Relaxed structures from a DFT study of a free-standing 0.66 nm thick (111) film of Rh (Fm-3m); 3 atomic layers, with 8 H atoms/nm² adsorbed in an ordered layer on the top face

They can include metastable forms, forms that only their symmetry keeps from distorting, and reference structures, such as a clean host or a free molecule. Many lattices were held, and may come from another functional.

A film (1 H and 6 Rh atoms), relaxed in PBEsol:
7
Lattice="4.0353 2.3298 0 -1.3451 2.3298 0 0 0 19.4" pbc="T T F"
Rh 2.704 1.563 7.546
Rh -0.001 1.554 7.56
Rh 1.35 0.78 9.669
Rh 2.696 3.112 9.691
Rh 0.004 0.005 11.823
Rh 1.347 2.333 11.789
H 0.004 0.021 13.398

A film (1 H and 6 Rh atoms), relaxed in PBEsol:
7
Lattice="4.0353 2.3298 0 -1.3451 2.3298 0 0 0 19.4" pbc="T T F"
Rh 0.134 1.567 7.605
Rh 1.469 3.892 7.603
Rh 0.136 3.115 9.725
Rh 2.826 3.116 9.721
Rh -1.226 2.323 11.873
Rh 1.499 2.343 11.854
H 0.128 1.554 12.839

A film (1 H and 6 Rh atoms), relaxed in r2SCAN:
7
Lattice="4.0353 2.3298 0 -1.3451 2.3298 0 0 0 19.4" pbc="T T F"
Rh 0.004 1.562 7.474
Rh 2.704 1.568 7.475
Rh 1.354 0.788 9.614
Rh 2.697 3.117 9.615
Rh 0.021 0.019 11.766
Rh 1.328 2.327 11.789
H 2.68 1.554 12.746

A film (1 H and 6 Rh atoms, net moment 3.3 μB), relaxed in r2SCAN:
7
Lattice="4.0353 2.3298 0 -1.3451 2.3298 0 0 0 19.4" pbc="T T F"
Rh 0 1.56 7.451
Rh 2.702 1.567 7.456
Rh 1.354 0.788 9.606
Rh 2.696 3.117 9.617
Rh 0.027 0.022 11.783
Rh 1.326 2.325 11.813
H 2.681 1.555 12.754

A film (1 H and 6 Rh atoms), relaxed in PBEsol:
7
Lattice="4.0353 2.3298 0 -1.3451 2.3298 0 0 0 19.4" pbc="T T F"
Rh 0.011 1.509 7.542
Rh 1.35 3.835 7.534
Rh 2.692 3.056 9.645
Rh 0.005 3.059 9.656
Rh 1.367 2.291 11.824
Rh 2.672 4.598 11.78
H 0.007 3.059 12.764

A film (1 H and 6 Rh atoms), relaxed in r2SCAN:
7
Lattice="4.0353 2.3298 0 -1.3451 2.3298 0 0 0 19.4" pbc="T T F"
Rh 0.014 1.51 7.517
Rh 1.348 3.834 7.51
Rh 2.692 3.056 9.638
Rh 0.007 3.059 9.658
Rh 1.365 2.29 11.849
Rh 2.667 4.595 11.796
H 0.01 3.061 12.779

A film (1 H and 6 Rh atoms, net moment 3.2 μB), relaxed in r2SCAN:
7
Lattice="4.0353 2.3298 0 -1.3451 2.3298 0 0 0 19.4" pbc="T T F"
Rh 0.007 1.506 7.496
Rh 1.354 3.837 7.49
Rh 2.692 3.057 9.637
Rh 0.004 3.058 9.653
Rh 2.669 4.596 11.804
Rh 1.37 2.293 11.875
H 0.007 3.059 12.792
